Relaxed point defects in Pr2O2S (P-3m1)

Each is one defect in a periodic cell, named by the atoms that it adds and removes. Nearby atoms may have rearranged, and its site needn't be the most stable one. Unless it was free, the lattice is the bulk crystal's, which may come from another functional.

One O vacancy (O19Pr20S10, charge +2), loosely relaxed in r2SCAN:
49
Lattice="6.0207 3.476 6.8954 -4.0138 6.9521 6.8954 -4.0138 -6.9521 6.8954" pbc="T T T"
O 1.868 1.243 2.694
O -2.033 -1.192 4.328
Pr -2.175 1.038 5.051
Pr 2.194 1.067 5.053
S 0.003 0.062 6.788
S -1.927 3.44 6.795
S 1.986 3.461 6.824
S -1.997 -3.457 6.875
Pr -4.019 -4.636 8.594
Pr 2.011 -1.168 8.808
Pr -4.007 2.312 8.825
Pr 0.005 2.309 8.805
Pr 4.042 2.322 8.842
Pr -2.018 -1.174 8.86
Pr -2.011 5.822 8.852
Pr 2.021 5.797 8.855
O -0.023 -2.309 9.434
O -2.007 1.154 9.417
O 2.025 1.157 9.401
O -3.993 4.649 9.431
O -0.003 4.639 9.422
O -4.002 -2.486 9.596
O 4.145 4.7 9.576
O 1.996 -1.173 11.201
O -5.999 -1.111 11.232
O -2.014 -1.107 11.243
O -4.01 2.331 11.207
O 0.008 2.309 11.204
O 1.981 5.747 11.239
O -1.97 5.782 11.236
Pr -0.003 -2.316 11.83
Pr 1.984 1.122 11.802
Pr -6.026 1.199 11.818
Pr -1.992 1.206 11.834
Pr -4.002 4.633 11.844
Pr -0.015 4.59 11.843
Pr 2.058 8.098 11.848
Pr -4.004 -2.108 11.959
S -0.019 -0.007 13.77
S -4.028 0.062 13.819
S 1.978 3.404 13.806
S -2.017 3.467 13.809
S 0.055 6.942 13.781
Pr -4.021 2.333 15.747
Pr -0.009 2.295 15.742
O 0.009 4.637 16.315
O -1.996 1.135 16.353
O -3.966 2.298 18.131
S -2.003 3.462 20.659

One O vacancy (O19Pr20S10, charge +1, atomic moments summing to 0.3 μB), relaxed in r2SCAN:
49
Lattice="6.0207 3.476 6.8954 -4.0138 6.9521 6.8954 -4.0138 -6.9521 6.8954" pbc="T T T"
O 1.933 1.198 2.63
O -2.022 -1.176 4.329
Pr -2.109 1.087 5.004
Pr 2.125 1.095 5.005
S 0 0.032 6.845
S -1.964 3.461 6.846
S -1.999 -3.471 6.882
S 1.993 3.466 6.856
Pr -4.012 -4.636 8.696
Pr -2.01 -1.168 8.835
Pr 2.011 -1.162 8.814
Pr -4.005 2.314 8.825
Pr 0.004 2.315 8.813
Pr 4.026 2.32 8.831
Pr -2.007 5.8 8.834
Pr 2.015 5.793 8.836
O -0.009 -2.316 9.446
O -2.004 1.155 9.435
O 2.016 1.158 9.43
O -4.003 4.643 9.443
O 0.003 4.637 9.44
O -4.008 -2.403 9.521
O 4.091 4.672 9.516
O 2.005 -1.165 11.214
O -6.009 -1.134 11.228
O -2.004 -1.135 11.231
O -4.009 2.324 11.217
O 0.004 2.311 11.218
O -1.985 5.78 11.231
O 1.998 5.771 11.233
Pr 0.004 -2.318 11.845
Pr 1.998 1.14 11.833
Pr -6.02 1.179 11.837
Pr -1.999 1.179 11.844
Pr -4.008 4.633 11.85
Pr -0.002 4.611 11.849
Pr -4.005 -2.187 11.903
Pr 2.035 8.104 11.853
S -4.018 0.023 13.806
S -0.007 -0.004 13.777
S 1.998 3.445 13.797
S -2.01 3.47 13.798
S 0.028 6.949 13.786
Pr -4.018 2.324 15.733
Pr 0 2.306 15.73
O -1.999 1.149 16.349
O 0.006 4.635 16.332
O -3.988 2.304 18.125
S -2.001 3.469 20.669

One S vacancy (O20Pr20S9, charge +1, atomic moments summing to 0.2 μB), loosely relaxed in r2SCAN:
49
Lattice="6.0207 3.476 6.8954 -4.0138 6.9521 6.8954 -4.0138 -6.9521 6.8954" pbc="T T T"
O 1.988 1.148 2.539
O -2.017 -1.172 4.339
O 0.006 2.335 4.339
Pr -1.996 1.153 4.954
Pr 2.018 1.159 4.964
S -2.017 -3.5 6.895
S 0.006 0.001 6.885
S -2.01 3.501 6.885
S 2.028 3.469 6.891
Pr 2.004 -1.166 8.828
Pr -2.022 -1.147 8.812
Pr -4.003 2.335 8.803
Pr -0.003 2.31 8.833
Pr 2.023 5.778 8.805
Pr -4.011 -4.599 8.857
Pr 3.987 2.291 8.857
Pr -1.969 5.778 8.857
O -0.02 -2.311 9.443
O -2.006 1.165 9.442
O 4.055 4.605 9.423
O -4.004 4.682 9.424
O -4.032 -2.317 9.468
O 2.012 1.146 9.465
O 0.005 4.635 9.454
O -2.008 -1.16 11.221
O -4.015 2.33 11.21
O 0.003 2.311 11.233
O -1.983 5.786 11.233
O 2.029 5.793 11.207
O 2.001 -1.206 11.252
O -6.057 -1.129 11.252
Pr -0.034 -2.303 11.818
Pr -5.99 1.185 11.819
Pr -2 1.166 11.842
Pr -4.007 4.641 11.848
Pr 2.01 8.075 11.818
Pr -4.026 -2.302 11.87
Pr 2.001 1.141 11.872
Pr 0.019 4.622 11.862
S -4.031 0.006 13.784
S 0.007 -0.025 13.79
S -2.01 3.474 13.79
S 2.009 3.476 13.785
S 0.015 6.975 13.781
Pr -4.02 2.317 15.712
Pr -0.007 2.323 15.722
O -2.008 1.141 16.336
O 0.014 4.648 16.336
O -3.99 2.328 18.137

One Pr vacancy (O20Pr19S10, charge -3), loosely relaxed in r2SCAN:
49
Lattice="6.0207 3.476 6.8954 -4.0138 6.9521 6.8954 -4.0138 -6.9521 6.8954" pbc="T T T"
O -1.982 -1.202 4.353
O -0.009 2.31 4.503
Pr -1.992 1.181 4.879
Pr 1.972 1.174 4.883
S -1.972 -3.471 6.87
S 0.018 -0.013 6.897
S -2.032 3.455 6.897
S 2.003 3.476 6.876
Pr -2.011 -1.192 8.821
Pr 2.004 -1.163 8.838
Pr -4.018 2.298 8.831
Pr 0.013 2.324 8.814
Pr 4.019 2.348 8.826
Pr -2.037 5.809 8.81
Pr 2.016 5.808 8.821
O -1.987 1.157 9.433
O -0.013 4.632 9.423
O 0.032 -2.301 9.475
O -4.016 -1.956 9.519
O 2.005 1.146 9.462
O 3.693 4.469 9.52
O -4.03 4.591 9.451
O -1.701 7.924 9.518
O -1.947 -1.171 11.241
O 2.025 -1.145 11.244
O -4.009 2.277 11.216
O 0.014 2.33 11.206
O -2.04 5.734 11.24
O 1.952 5.849 11.246
O -6.084 -1.162 11.251
Pr -4.02 -2.352 11.778
Pr -1.98 1.13 11.847
Pr -0.009 4.651 11.823
Pr 0.028 -2.294 11.91
Pr -6.036 1.143 11.892
Pr 2.027 1.153 11.89
Pr -4.028 4.597 11.863
Pr 1.968 8.144 11.867
S -4.015 -0.02 13.729
S 2.008 3.506 13.746
S -0.03 0.047 13.761
S -1.994 3.483 13.767
S -0.039 6.93 13.786
S 2.003 10.401 13.784
Pr -4.047 2.323 15.728
Pr 0.002 2.294 15.724
O -2.033 1.186 16.348
O -0.013 4.636 16.356
O -4.019 2.383 18.153

One Pr vacancy (O20Pr19S10, charge -2, atomic moments summing to 0.7 μB), loosely relaxed in r2SCAN:
49
Lattice="6.0207 3.476 6.8954 -4.0138 6.9521 6.8954 -4.0138 -6.9521 6.8954" pbc="T T T"
S 0.003 0.011 0.018
O -1.99 -1.22 4.366
O -0.008 2.313 4.517
Pr -1.982 1.175 4.891
Pr 1.975 1.18 4.899
S -1.998 -3.513 6.889
S 0.007 -0.029 6.895
S -2.043 3.485 6.892
S 2.015 3.476 6.877
Pr -2.02 -1.175 8.828
Pr 1.994 -1.166 8.829
Pr -4.021 2.307 8.817
Pr 0.009 2.321 8.804
Pr 3.993 2.329 8.845
Pr -2.008 5.804 8.834
Pr 2.018 5.795 8.813
O -1.995 1.17 9.432
O -4.024 4.609 9.447
O -0.002 4.625 9.432
O 0.02 -2.307 9.465
O -4.019 -1.96 9.515
O 1.99 1.138 9.463
O 3.695 4.456 9.529
O -1.697 7.928 9.528
O -1.952 -1.155 11.238
O 2.024 -1.152 11.24
O -4.01 2.293 11.208
O 0.007 2.328 11.202
O 1.963 5.847 11.243
O -6.091 -1.153 11.251
O -2.031 5.735 11.252
Pr -4.015 -2.351 11.778
Pr -1.986 1.145 11.84
Pr -4.012 4.614 11.848
Pr 0.004 4.643 11.83
Pr 1.983 8.119 11.85
Pr 0.007 -2.287 11.886
Pr -6.013 1.146 11.851
Pr 2.01 1.156 11.876
S -4.019 -0.017 13.73
S 2.007 3.504 13.743
S -0.03 0.024 13.763
S -2.017 3.477 13.768
S -0.029 6.954 13.783
Pr -4.03 2.312 15.746
Pr 0.006 2.298 15.721
O -2.022 1.172 16.347
O -0.013 4.64 16.338
O -3.998 2.383 18.17

One interstitial O atom (O21Pr20S10, charge -2), loosely relaxed in r2SCAN:
51
Lattice="6.0207 3.476 6.8954 -4.0138 6.9521 6.8954 -4.0138 -6.9521 6.8954" pbc="T T T"
O -0.001 -0.003 3.42
O -2.155 -1.253 4.366
O 0.009 2.484 4.374
Pr -1.889 1.091 4.834
Pr 1.912 1.094 4.847
S -2.004 -3.48 6.871
S -3.976 -0.039 6.869
S 0.002 -0.006 6.897
S -2 3.474 6.869
S 2.013 3.453 6.87
Pr -2.021 -1.187 8.811
Pr 2.028 -1.138 8.8
Pr -4.001 2.254 8.777
Pr 0.011 2.333 8.803
Pr 1.938 5.812 8.796
Pr -4.009 -4.773 8.909
Pr 4.12 2.379 8.896
Pr -2.122 5.854 8.908
O -4.017 -2.302 9.441
O 0.007 -2.286 9.434
O -1.986 1.133 9.425
O 1.988 1.14 9.43
O -4.015 4.46 9.368
O -0.009 4.622 9.431
O 3.866 4.717 9.365
O -1.85 8.195 9.377
O 2.002 -1.194 11.205
O -6.036 -1.138 11.212
O -1.995 -1.146 11.216
O -4.006 2.297 11.196
O -0.011 2.3 11.207
O 2.023 5.805 11.208
O -1.854 5.708 11.271
Pr -4.01 4.762 11.73
Pr -0.015 -2.344 11.84
Pr 1.958 1.105 11.843
Pr -6.007 1.183 11.825
Pr -2.015 1.18 11.828
Pr 0.076 4.611 11.843
Pr 2.001 8.093 11.839
Pr -4.018 -2.26 11.856
S -4.044 0.037 13.768
S -0.016 -0.021 13.78
S -1.986 3.491 13.755
S -0.005 6.971 13.769
Pr 0.019 2.296 15.704
Pr -3.96 2.368 15.692
O -1.989 1.174 16.329
O -0.003 4.618 16.317
O -3.993 2.329 18.107
S -2.002 3.48 20.636

One interstitial O atom (O21Pr20S10, charge -1, atomic moments summing to 0.9 μB), loosely relaxed in r2SCAN:
51
Lattice="6.0207 3.476 6.8954 -4.0138 6.9521 6.8954 -4.0138 -6.9521 6.8954" pbc="T T T"
O 2.075 1.206 2.536
O 0.003 -0.003 3.423
O -2.069 -1.211 4.312
O 0.017 2.45 4.354
Pr -1.911 1.131 4.86
Pr 1.958 1.116 4.925
S -2.004 -3.479 6.871
S -3.972 -0.028 6.861
S 0.004 -0.009 6.892
S -2.003 3.474 6.871
S 2.009 3.463 6.866
Pr -2.011 -1.174 8.814
Pr 2.015 -1.147 8.804
Pr -4.006 2.262 8.793
Pr 0.008 2.319 8.807
Pr 4.071 2.355 8.817
Pr 1.941 5.817 8.801
Pr -4.044 -4.714 8.863
Pr -2.097 5.817 8.883
O -4.017 -2.312 9.426
O 0.003 -2.309 9.436
O -1.991 1.142 9.431
O 2.017 1.156 9.419
O -4.024 4.497 9.389
O -0.01 4.617 9.425
O 3.876 4.703 9.368
O -1.995 -1.153 11.215
O 2.009 -1.17 11.203
O -6.031 -1.146 11.207
O -4.004 2.306 11.21
O 0.001 2.295 11.207
O 2.024 5.808 11.213
O -1.863 5.72 11.27
Pr -4.016 -2.267 11.843
Pr -0.001 -2.333 11.835
Pr 1.995 1.133 11.828
Pr -6.012 1.17 11.824
Pr -2.007 1.167 11.828
Pr 0.073 4.608 11.837
Pr -3.978 4.708 11.775
Pr 2.004 8.105 11.833
S -4.05 0.024 13.777
S -0.003 -0.006 13.767
S -1.999 3.477 13.767
S 0.002 6.961 13.772
Pr -3.997 2.339 15.707
Pr 0.008 2.305 15.704
O -2.001 1.178 16.327
O -0.005 4.624 16.319
O -4.018 2.316 18.116
S -2.004 3.48 20.642

One interstitial Pr atom (O20Pr21S10, charge +2, atomic moments summing to 0.7 μB), loosely relaxed in r2SCAN:
51
Lattice="6.0207 3.476 6.8954 -4.0138 6.9521 6.8954 -4.0138 -6.9521 6.8954" pbc="T T T"
S 0.013 0.008 0.085
O 2.008 1.151 2.551
Pr 0.005 0.001 3.401
O -1.991 -1.158 4.285
O -0.004 2.304 4.257
Pr -2.219 1.251 5.084
Pr 2.175 1.26 5.069
S -0.005 -0.01 6.759
S -2.005 -3.478 6.867
S -2.003 3.473 6.866
S 1.99 3.522 6.861
Pr -4.021 -4.376 8.649
Pr -1.782 5.69 8.645
Pr 3.846 2.208 8.659
Pr 1.982 -1.206 8.805
Pr -1.975 -1.115 8.79
Pr -4.036 2.322 8.83
Pr -0.015 2.276 8.795
Pr 2.058 5.804 8.817
O -0.006 -2.323 9.413
O -3.998 -2.225 9.398
O 1.944 1.102 9.396
O -2.012 1.166 9.408
O 0.078 4.584 9.409
O -4.005 4.641 9.471
O 4.044 4.647 9.455
O -6.008 -1.168 11.224
O -1.98 -1.165 11.191
O 2.013 -1.16 11.218
O -4.027 2.226 11.232
O 0.001 2.303 11.19
O -2.036 5.775 11.171
O 1.936 5.835 11.223
Pr -3.983 -2.326 11.799
Pr 0.023 -2.28 11.824
Pr -6.045 1.114 11.838
Pr -1.981 1.119 11.814
Pr 2.018 1.177 11.793
Pr -0.047 4.616 11.814
Pr 2.031 8.142 11.832
Pr -3.999 4.383 11.976
S -3.963 -0.004 13.755
S 0.002 0.04 13.754
S -2 3.434 13.771
S 1.96 3.475 13.768
S 0.021 6.898 13.767
Pr -4.014 2.295 15.732
Pr -0.025 2.362 15.714
O -1.999 1.165 16.334
O -0.023 4.643 16.334
O -3.944 2.365 18.132

O in place of one Pr atom (O21Pr19S10, charge +1, atomic moments summing to 1.5 μB), loosely relaxed in r2SCAN:
50
Lattice="6.0207 3.476 6.8954 -4.0138 6.9521 6.8954 -4.0138 -6.9521 6.8954" pbc="T T T"
O -2.017 -1.32 4.414
O 0.029 2.32 4.623
Pr -2.056 1.088 4.957
Pr 2.111 1.124 4.971
S -0.019 -0.053 6.866
S -2.01 3.499 6.869
S 1.994 3.453 6.853
S -3.882 -6.389 7.153
S -2.418 -3.849 7.158
O -3.739 -4.78 7.689
Pr 1.983 -1.171 8.802
Pr -4.016 2.339 8.78
Pr -0.015 2.307 8.805
Pr -2.061 -1.144 8.877
Pr 3.977 2.296 8.896
Pr 2.033 5.749 8.851
Pr -1.921 5.812 8.875
O -0.029 -2.32 9.431
O 1.972 1.137 9.45
O -2.035 1.18 9.429
O -3.983 4.687 9.396
O 0.022 4.603 9.456
O -4.043 -2.03 9.574
O 3.777 4.445 9.566
O -1.688 7.964 9.599
O 2.004 -1.179 11.244
O -0.016 2.306 11.207
O -4.038 2.363 11.2
O -6.116 -1.108 11.299
O -1.968 -1.111 11.251
O -1.988 5.731 11.261
O 1.982 5.798 11.263
Pr -5.987 1.158 11.74
Pr -0.032 -2.274 11.829
Pr 1.937 1.135 11.828
Pr -2.03 1.192 11.823
Pr -3.944 4.66 11.782
Pr 2.025 8.029 11.83
Pr -4.024 -2.222 11.853
Pr 0.012 4.606 11.865
S -0.066 0.016 13.785
S -4.001 0.052 13.751
S 1.997 3.446 13.762
S -2.057 3.466 13.775
S 0.024 6.971 13.794
Pr 0.004 2.289 15.734
Pr -3.958 2.281 15.816
O -0.005 4.643 16.289
O -1.987 1.113 16.371
O -3.883 2.39 18.244

O in place of one Pr atom (O21Pr19S10, charge +3), loosely relaxed in r2SCAN:
50
Lattice="6.0207 3.476 6.8954 -4.0138 6.9521 6.8954 -4.0138 -6.9521 6.8954" pbc="T T T"
O -0.032 2.322 4.079
O -2.086 -1.221 4.286
Pr -2.105 1.105 4.861
Pr 2.124 1.081 4.874
S -2.014 3.453 6.735
S -0.07 0.013 6.76
S 1.973 3.492 6.757
S -4.058 -6.452 7.235
S -2.601 -3.684 7.247
S -4.236 -4.626 8.188
Pr 1.895 -1.134 8.737
Pr -0.07 2.281 8.716
Pr -4.112 2.379 8.72
Pr -2.101 -1.068 8.836
Pr 3.939 2.326 8.774
Pr -1.944 5.723 8.795
Pr 1.917 5.704 8.81
O -4.056 4.691 9.337
O -0.095 -2.325 9.356
O -2.132 1.25 9.371
O 1.941 1.171 9.361
O -0.007 4.53 9.408
O 3.94 4.621 9.383
O -3.404 -4.506 9.645
O -4.111 -1.838 9.58
O -1.402 7.739 9.573
O -0.08 2.215 11.21
O -4.171 2.41 11.174
O -2.046 5.679 11.207
O 1.932 5.715 11.159
O 1.872 -1.098 11.258
O -6.213 -1.013 11.308
O -1.934 -1.025 11.274
Pr -0.073 -2.348 11.699
Pr 1.943 1.217 11.703
Pr -2.191 1.278 11.721
Pr -4.01 4.701 11.738
Pr 2.004 7.981 11.736
Pr -4.057 -2.146 11.834
Pr -6.106 1.23 11.79
Pr -0.052 4.564 11.831
S -4.027 0.055 13.677
S 1.929 3.424 13.708
S -2.076 3.462 13.723
S -0.03 6.975 13.699
Pr -3.934 2.261 15.704
Pr -0.053 2.481 15.773
O -1.908 1.06 16.235
O -0.114 4.737 16.311
O -3.866 2.376 18.14

O in place of one Pr atom (O21Pr19S10, charge -1), loosely relaxed in r2SCAN:
50
Lattice="6.0207 3.476 6.8954 -4.0138 6.9521 6.8954 -4.0138 -6.9521 6.8954" pbc="T T T"
O -0.009 2.508 4.142
O -1.999 -1.193 4.354
Pr -2.094 1.129 4.878
Pr 2.088 1.134 4.903
S 0.002 0.062 6.837
S 1.975 3.464 6.849
S -1.962 -3.44 6.879
S -4.008 -0.031 6.921
S -1.984 3.443 6.863
Pr -1.959 -1.186 8.806
Pr 2.016 -1.145 8.825
Pr -4.013 2.299 8.833
Pr 0.027 2.328 8.829
Pr 4.027 2.342 8.822
Pr -2.042 5.816 8.826
Pr 2.013 5.814 8.84
O -1.978 1.143 9.419
O -4.024 4.6 9.45
O -0.013 4.643 9.427
O 0.002 -2.248 9.473
O 2.014 1.146 9.451
O 3.684 4.464 9.533
O -3.982 -3.978 9.603
O -4.022 -2.511 9.613
O -1.684 7.923 9.562
O -5.967 -1.128 11.21
O -2.054 -1.141 11.203
O 2.01 -1.145 11.233
O -4.008 2.298 11.21
O 0.018 2.336 11.214
O -2.016 5.741 11.263
O 1.96 5.843 11.27
Pr -1.977 1.175 11.839
Pr -0.009 4.64 11.837
Pr 0.021 -2.276 11.915
Pr 2.016 1.142 11.888
Pr -6.045 1.195 11.887
Pr -4.03 4.618 11.865
Pr 2.016 8.167 11.877
Pr -4.012 -2.188 12.03
S -0.062 0.047 13.757
S -4.013 0.066 13.781
S -1.992 3.483 13.801
S -0.006 6.948 13.766
Pr -4.054 2.349 15.736
Pr -0.051 2.292 15.706
O -0.016 4.632 16.339
O -2.003 1.212 16.365
O -3.99 2.392 18.16
S -1.997 3.458 20.661

O in place of one Pr atom (O21Pr19S10, charge -3), loosely relaxed in r2SCAN:
50
Lattice="6.0207 3.476 6.8954 -4.0138 6.9521 6.8954 -4.0138 -6.9521 6.8954" pbc="T T T"
O -1.957 -1.258 4.346
O -0.006 2.311 4.491
Pr -1.976 1.135 4.866
Pr 1.955 1.13 4.869
S -1.967 -3.524 6.867
S 0.02 -0.06 6.881
S -2.027 3.398 6.9
S 2.019 3.429 6.88
S -4.002 6.849 6.896
Pr -1.923 -1.197 8.795
Pr 1.997 -1.191 8.828
Pr -4.009 2.163 8.834
Pr 0.045 2.295 8.811
Pr 4.041 2.281 8.827
Pr -2.042 5.737 8.818
Pr 2.026 5.755 8.818
O -1.901 1.134 9.417
O -4.025 4.486 9.445
O -0.004 4.589 9.425
O 0.056 -2.359 9.465
O -4.012 -2.174 9.467
O 2.022 1.105 9.463
O 3.71 4.413 9.511
O -1.729 7.866 9.511
O -4.01 -0.698 9.878
O 2.041 -1.197 11.248
O -4.004 2.185 11.208
O 0.019 2.27 11.209
O -2.048 5.675 11.241
O 1.962 5.779 11.237
O -6.153 -1.283 11.262
O -1.867 -1.284 11.261
Pr -1.979 1.026 11.818
Pr -4.023 4.518 11.847
Pr -0.007 4.585 11.82
Pr -4.015 -2.363 11.861
Pr 0.068 -2.367 11.92
Pr -6.025 1.044 11.858
Pr 2.038 1.102 11.888
Pr 1.937 8.062 11.873
S -4.016 -0.074 13.74
S 2.021 3.438 13.701
S -0.024 0.008 13.775
S -2.006 3.411 13.757
S -0.044 6.865 13.782
Pr -4.074 2.263 15.722
Pr -0.084 2.287 15.697
O -2.068 1.132 16.338
O -0.084 4.612 16.337
O -4.037 2.321 18.148

O in place of one Pr atom (O21Pr19S10, charge -5), loosely relaxed in r2SCAN:
50
Lattice="6.0207 3.476 6.8954 -4.0138 6.9521 6.8954 -4.0138 -6.9521 6.8954" pbc="T T T"
O -2.01 -1.238 4.345
O -0.006 2.212 4.541
Pr -1.988 1.127 4.88
Pr 1.972 1.12 4.873
S -1.958 -3.546 6.835
S -0.02 -0.056 6.894
S -2.043 3.383 6.899
S 2.041 3.418 6.863
S -3.976 6.842 6.871
Pr 1.932 -1.212 8.807
Pr 0.068 2.293 8.794
Pr 4.047 2.274 8.818
Pr -2.04 5.734 8.804
Pr 2.047 5.765 8.8
Pr -2.172 -1.255 8.908
Pr -4.008 2.092 8.927
O -4.037 -2.491 9.405
O 2.034 1.094 9.449
O -1.825 1.151 9.365
O 0.005 4.597 9.413
O 0.011 -2.389 9.459
O 3.721 4.416 9.504
O -4.026 4.567 9.455
O -1.706 7.864 9.503
O -3.997 0.016 10.321
O 2.04 -1.213 11.219
O 0.042 2.277 11.187
O -2.01 5.69 11.237
O 1.952 5.756 11.237
O -1.88 -1.374 11.254
O -6.153 -1.334 11.26
O -3.989 2.427 11.275
Pr -4.017 -2.363 11.689
Pr -2.117 0.984 11.727
Pr -5.889 1.005 11.753
Pr -0.019 4.553 11.82
Pr 0.092 -2.381 11.896
Pr 2.017 1.055 11.877
Pr -4.033 4.615 11.887
Pr 1.939 8.042 11.865
S -0.093 0.004 13.684
S 2.01 3.422 13.732
S -4.013 -0.103 13.753
S -1.981 3.391 13.761
S -0.041 6.856 13.781
Pr -4.042 2.264 15.7
Pr 0.141 2.238 15.792
O -2.024 1.114 16.332
O -0.157 4.633 16.271
O -4.014 2.298 18.135

O in place of one Pr atom (O21Pr19S10, charge +2, atomic moments summing to 0.7 μB), loosely relaxed in r2SCAN:
50
Lattice="6.0207 3.476 6.8954 -4.0138 6.9521 6.8954 -4.0138 -6.9521 6.8954" pbc="T T T"
O -2.097 -1.262 4.3
O -0.031 2.317 4.448
Pr 2.079 1.099 4.841
Pr -2.128 1.096 4.867
S -0.086 -0.032 6.78
S -2.051 3.469 6.763
S 1.993 3.505 6.79
S -4.038 -6.46 7.1
S -2.395 -3.634 7.075
S -3.981 -4.597 7.959
Pr 1.88 -1.144 8.725
Pr -0.073 2.286 8.704
Pr -4.113 2.373 8.692
Pr -2.1 -1.087 8.821
Pr 3.923 2.341 8.773
Pr -1.982 5.727 8.771
Pr 1.914 5.685 8.816
O -2.127 1.238 9.345
O -4.074 4.681 9.328
O -0.091 -2.348 9.352
O 1.93 1.159 9.36
O -0.036 4.535 9.4
O -4.13 -1.775 9.507
O 3.774 4.519 9.463
O -1.533 7.777 9.492
O -3.019 -4.045 10.507
O -4.159 2.389 11.13
O 1.871 -1.127 11.232
O -6.221 -1.035 11.249
O -1.926 -1.02 11.247
O -0.09 2.213 11.192
O -2.067 5.67 11.179
O 1.893 5.739 11.182
Pr -0.093 -2.371 11.689
Pr -6.097 1.202 11.739
Pr 1.929 1.18 11.7
Pr -2.19 1.258 11.7
Pr -4.033 4.679 11.725
Pr 1.995 7.988 11.742
Pr -4.053 -2.198 11.774
Pr -0.074 4.566 11.817
S -4.034 0.036 13.647
S -2.101 3.45 13.701
S 1.92 3.419 13.674
S -0.05 6.963 13.698
Pr -3.974 2.238 15.698
Pr -0.082 2.446 15.729
O -1.946 1.051 16.229
O -0.123 4.713 16.27
O -3.875 2.346 18.118

O in place of one Pr atom (O21Pr19S10, charge -2, atomic moments summing to 0.7 μB), loosely relaxed in r2SCAN:
50
Lattice="6.0207 3.476 6.8954 -4.0138 6.9521 6.8954 -4.0138 -6.9521 6.8954" pbc="T T T"
O -1.969 -1.277 4.36
O -0.006 2.311 4.508
Pr -1.969 1.129 4.871
Pr 1.96 1.133 4.884
S -2.005 -3.576 6.889
S 0.009 -0.072 6.877
S -2.036 3.424 6.894
S 2.027 3.427 6.878
S -3.987 6.895 6.927
Pr -1.933 -1.18 8.802
Pr 1.988 -1.192 8.825
Pr -4.009 2.17 8.822
Pr 0.041 2.295 8.808
Pr 4.02 2.263 8.847
Pr -2.015 5.731 8.843
Pr 2.033 5.745 8.807
O -1.908 1.143 9.413
O -4.017 4.501 9.441
O 0.009 4.586 9.431
O 0.043 -2.363 9.453
O -4.016 -2.164 9.47
O 2.009 1.102 9.461
O 3.716 4.401 9.516
O -1.728 7.869 9.518
O -4.017 -0.7 9.892
O 2.043 -1.205 11.245
O -4.006 2.194 11.2
O 0.015 2.271 11.209
O 1.972 5.779 11.233
O -6.168 -1.27 11.262
O -1.867 -1.266 11.259
O -2.043 5.672 11.252
Pr -6.005 1.045 11.814
Pr -1.98 1.041 11.81
Pr -4.012 4.526 11.83
Pr 0.004 4.579 11.823
Pr -4.012 -2.362 11.862
Pr 0.054 -2.358 11.895
Pr 2.019 1.1 11.873
Pr 1.948 8.039 11.854
S -4.019 -0.068 13.74
S 2.018 3.433 13.699
S -0.012 -0.012 13.778
S -2.026 3.41 13.759
S -0.034 6.887 13.78
Pr -4.059 2.254 15.74
Pr -0.084 2.287 15.694
O -2.06 1.119 16.336
O -0.082 4.613 16.313
O -4.018 2.321 18.163

O in place of one Pr atom (O21Pr19S10, charge -4, atomic moments summing to 0.9 μB), loosely relaxed in r2SCAN:
50
Lattice="6.0207 3.476 6.8954 -4.0138 6.9521 6.8954 -4.0138 -6.9521 6.8954" pbc="T T T"
O -1.985 -1.254 4.346
O -0.004 2.263 4.509
Pr -1.98 1.129 4.872
Pr 1.964 1.119 4.867
S -1.97 -3.541 6.857
S -0.011 -0.063 6.875
S -2.034 3.386 6.895
S 2.035 3.422 6.866
S -3.982 6.837 6.879
Pr 1.95 -1.2 8.805
Pr 0.066 2.297 8.797
Pr 4.047 2.268 8.821
Pr -2.041 5.726 8.808
Pr 2.039 5.758 8.81
Pr -2.053 -1.208 8.866
Pr -4.01 2.127 8.859
O 2.03 1.096 9.45
O -1.843 1.156 9.378
O -4.027 4.512 9.449
O 0.001 4.589 9.418
O 0.022 -2.372 9.456
O -4.017 -2.299 9.45
O 3.717 4.407 9.507
O -1.711 7.855 9.506
O -4.003 -0.121 10.256
O 2.042 -1.216 11.228
O -4.011 2.288 11.228
O 0.035 2.267 11.198
O -2.035 5.674 11.235
O 1.956 5.756 11.237
O -6.162 -1.324 11.256
O -1.857 -1.332 11.261
Pr -4.014 -2.363 11.78
Pr -5.952 1.003 11.787
Pr -2.048 0.99 11.764
Pr -0.021 4.56 11.819
Pr 0.09 -2.383 11.908
Pr 2.027 1.063 11.877
Pr -4.031 4.554 11.865
Pr 1.932 8.039 11.866
S -4.014 -0.094 13.746
S -0.055 0.003 13.738
S 2.015 3.42 13.728
S -1.997 3.386 13.75
S -0.045 6.855 13.776
Pr -4.055 2.264 15.708
Pr 0.038 2.276 15.755
O -2.04 1.121 16.331
O -0.146 4.628 16.279
O -4.025 2.305 18.137

S in place of one Pr atom (O20Pr19S11, charge +1), loosely relaxed in r2SCAN:
50
Lattice="6.0207 3.476 6.8954 -4.0138 6.9521 6.8954 -4.0138 -6.9521 6.8954" pbc="T T T"
O -2.021 -1.048 4.244
O 0.002 2.33 4.561
Pr 1.989 1.163 4.925
Pr -1.916 1.206 5.054
S -2.013 -3.454 6.846
S -0.003 -0.025 6.911
S -2.061 3.511 6.907
S 2.065 3.501 6.954
S -4.063 -6.582 7.122
S -4.618 -4.968 8.344
Pr -2.08 -1.207 8.829
Pr 1.965 -1.197 8.817
Pr 3.981 2.201 8.801
Pr -4.023 2.302 8.802
Pr -0.007 2.271 8.827
Pr 1.869 5.788 8.802
Pr -2 5.775 8.912
O 4.28 4.798 9.219
O -0.027 -2.336 9.428
O 2.023 1.122 9.441
O -2.021 1.156 9.433
O -4.057 4.629 9.435
O -0.017 4.581 9.475
O -1.773 7.937 9.541
O -4.091 -1.985 9.584
O 2.075 5.704 11.142
O 1.967 -1.155 11.243
O -4.007 2.314 11.204
O -6.203 -1.084 11.347
O -1.952 -1.141 11.288
O 0.004 2.22 11.265
O -2.014 5.707 11.285
Pr -4.043 -2.327 11.841
Pr -0.031 -2.339 11.767
Pr -2.071 1.162 11.791
Pr 2.082 1.178 11.835
Pr 1.971 8.004 11.771
Pr -6.017 1.235 11.853
Pr -4.03 4.634 11.864
Pr -0.001 4.565 11.877
S -4.025 -0.018 13.772
S -1.991 3.414 13.77
S 1.987 3.465 13.776
S 0.003 6.938 13.773
S 0.273 -0.212 14.016
Pr -4.083 2.299 15.703
Pr -0.032 2.373 15.821
O -2.04 1.098 16.306
O -0.023 4.674 16.365
O -3.953 2.347 18.171
